Relaxed structures: P-62m TaN(10-11) on P63mc GaN(11-20)

2 cells of TaN(10-11) on 2 of GaN(11-20), with [1-210] along [0001]; the film is strained by +3.0% and −0.2% in the plane and −0.6% along its normal. The learned potential PET-MAD placed the film on the substrate, for up to three pairs of terminations. DFT then relaxed up to 6 Å on each side of the interface, with the rest of the substrate held and the rest of the film rigid, and the same atoms of each slab alone.

The interface (48 Ga, 78 N and 30 Ta atoms), relaxed in r2SCAN+rVV10:
156
Lattice="5.1828 0 0 0 11.0241 0 0 0 44.8" pbc="T T F"
N 3.25 0.934 7.269
N 0.658 4.575 7.27
N 3.25 6.446 7.269
N 0.658 10.087 7.27
Ga 5.057 0.725 7.497
Ga 2.465 4.783 7.495
Ga 5.057 6.237 7.497
Ga 2.465 10.295 7.495
Ga 2.592 1.857 8.818
Ga 5.181 3.653 8.817
Ga 2.592 7.369 8.818
Ga 5.181 9.165 8.817
N 0.642 1.835 8.856
N 3.233 3.675 8.856
N 0.642 7.347 8.856
N 3.233 9.187 8.856
N 3.223 0.927 10.446
N 0.632 4.583 10.445
N 3.223 6.439 10.446
N 0.632 10.095 10.445
Ga 5.177 0.911 10.473
Ga 2.586 4.6 10.473
Ga 5.177 6.424 10.473
Ga 2.586 10.112 10.473
N 0.639 1.837 12.04
Ga 2.591 1.837 12.04
Ga 0 3.675 12.04
N 3.23 3.675 12.04
N 0.639 7.349 12.04
Ga 2.591 7.349 12.04
Ga 0 9.187 12.04
N 3.23 9.187 12.04
Ga 0 0.919 13.631
N 3.23 0.919 13.631
N 0.639 4.593 13.631
Ga 2.591 4.593 13.631
Ga 0 6.431 13.631
N 3.23 6.431 13.631
N 0.639 10.105 13.631
Ga 2.591 10.105 13.631
N 0.639 1.837 15.223
Ga 2.591 1.837 15.223
Ga 0 3.675 15.223
N 3.23 3.675 15.223
N 0.639 7.349 15.223
Ga 2.591 7.349 15.223
Ga 0 9.187 15.223
N 3.23 9.187 15.223
Ga 0 0.919 16.814
N 3.23 0.919 16.814
N 0.639 4.593 16.814
Ga 2.591 4.593 16.814
Ga 0 6.431 16.814
N 3.23 6.431 16.814
N 0.639 10.105 16.814
Ga 2.591 10.105 16.814
N 0.639 1.837 18.405
Ga 2.591 1.837 18.405
Ga 0 3.675 18.405
N 3.23 3.675 18.405
N 0.639 7.349 18.405
Ga 2.591 7.349 18.405
Ga 0 9.187 18.405
N 3.23 9.187 18.405
Ga 0 0.936 19.998
N 3.23 0.914 19.992
N 0.651 4.601 19.992
Ga 2.601 4.595 19.996
Ga 0.001 6.426 19.997
N 3.232 6.426 19.994
N 0.63 10.12 19.963
Ga 2.579 10.098 19.994
Ga 5.137 9.161 21.496
N 0.655 1.898 21.574
Ga 2.604 1.865 21.558
Ga 0.032 3.729 21.608
N 3.263 3.696 21.588
N 0.623 7.332 21.596
Ga 2.574 7.306 21.594
N 3.187 9.14 21.586
N 0.555 10.196 22.983
N 3.244 0.813 23.072
Ga 5.177 0.981 23.141
Ga 2.451 10.07 23.146
N 0.729 4.64 23.222
Ga 2.687 4.556 23.247
N 3.251 6.42 23.222
Ga 0.028 6.49 23.275
Ga 4.852 9.393 24.438
Ga 2.636 1.635 24.634
N 3.456 3.334 24.576
N 0.595 7.706 24.655
N 0.73 1.721 24.797
Ga 0.248 3.654 24.798
Ga 2.577 7.399 24.754
N 2.974 9.351 24.863
N 0.091 10.312 26.091
N 2.495 5.117 26.26
Ta 3.51 3.44 26.627
Ta 0.983 8.494 26.608
N 2.927 1.134 26.762
Ta 0.902 0.96 26.868
Ta 3.552 6.53 27.133
N 0.36 6.568 27.177
Ta 3.602 9.994 27.288
Ta 0.935 4.574 27.412
N 5.128 2.541 27.843
N 2.555 8.114 27.955
N 2.505 3.434 28.493
N 5.131 8.944 28.476
Ta 3.519 1.54 28.906
Ta 0.954 7.08 29.072
Ta 0.95 10.463 29.396
N 2.988 10.482 29.354
Ta 3.521 4.943 29.476
N 0.37 4.95 29.459
Ta 0.933 2.837 29.774
Ta 3.542 8.393 29.802
N 5.113 0.962 30.317
N 2.531 6.487 30.391
N 2.531 1.821 30.859
N 5.111 7.338 30.917
Ta 0.946 5.437 31.442
Ta 3.539 10.967 31.402
N 0.386 3.339 31.826
Ta 3.531 3.342 31.829
Ta 0.939 8.854 31.829
N 2.977 8.851 31.826
Ta 0.94 1.234 32.23
Ta 3.531 6.746 32.23
N 2.532 4.855 32.772
N 5.124 10.367 32.772
N 2.531 0.197 33.309
N 5.123 5.709 33.309
Ta 0.943 3.832 33.863
Ta 3.534 9.345 33.863
N 0.388 1.72 34.249
N 2.979 7.232 34.249
Ta 3.537 1.691 34.269
Ta 0.945 7.203 34.269
Ta 3.54 5.13 34.661
Ta 0.948 10.642 34.661
N 2.535 3.249 35.175
N 5.127 8.761 35.175
N 5.168 4.128 35.781
N 2.577 9.64 35.781
Ta 0.918 2.079 36.271
Ta 3.51 7.591 36.271
N 0.33 0.006 36.747
Ta 3.528 0.258 36.651
N 2.921 5.518 36.747
Ta 0.936 5.77 36.651
Ta 3.504 3.407 36.928
Ta 0.913 8.919 36.928
N 2.554 1.769 37.532
N 5.146 7.281 37.532

The strained slab of P-62m TaN(10-11) alone (30 N and 30 Ta atoms), relaxed in r2SCAN+rVV10:
60
Lattice="5.1828 0 0 0 11.0241 0 0 0 25.6" pbc="T T F"
N 2.532 4.948 7.128
N 5.124 10.46 7.128
Ta 3.482 3.308 7.678
Ta 0.891 8.82 7.678
N 2.91 1.135 7.944
N 0.319 6.647 7.943
Ta 0.912 0.949 8.002
Ta 3.503 6.461 8.002
Ta 0.882 4.575 8.33
Ta 3.473 10.087 8.33
N 5.119 2.561 8.896
N 2.527 8.073 8.896
N 2.504 3.451 9.457
N 5.096 8.963 9.457
Ta 3.513 1.564 9.964
Ta 0.921 7.076 9.964
N 0.371 4.969 10.379
Ta 3.517 4.976 10.392
Ta 0.925 10.488 10.392
N 2.963 10.481 10.379
Ta 0.922 2.871 10.769
Ta 3.513 8.383 10.769
N 5.096 0.989 11.329
N 2.504 6.501 11.329
N 2.504 1.836 11.86
N 5.096 7.348 11.86
Ta 0.925 5.459 12.391
Ta 3.516 10.971 12.391
N 0.363 3.353 12.797
Ta 3.507 3.355 12.8
Ta 0.916 8.867 12.8
N 2.954 8.864 12.797
Ta 0.916 1.247 13.201
Ta 3.508 6.759 13.201
N 2.509 4.868 13.744
N 5.1 10.38 13.744
N 2.508 0.21 14.28
N 5.099 5.722 14.28
Ta 0.919 3.846 14.835
Ta 3.51 9.358 14.835
N 0.364 1.733 15.22
Ta 3.513 1.704 15.24
Ta 0.922 7.216 15.24
N 2.955 7.245 15.22
Ta 3.516 5.143 15.633
Ta 0.925 10.655 15.633
N 2.512 3.262 16.147
N 5.103 8.774 16.147
N 5.145 4.142 16.752
N 2.554 9.654 16.752
Ta 0.895 2.092 17.242
Ta 3.486 7.604 17.242
Ta 3.504 0.272 17.623
Ta 0.913 5.784 17.623
N 0.306 0.02 17.718
N 2.898 5.532 17.718
Ta 3.481 3.42 17.9
Ta 0.89 8.932 17.9
N 2.531 1.782 18.504
N 5.122 7.294 18.504
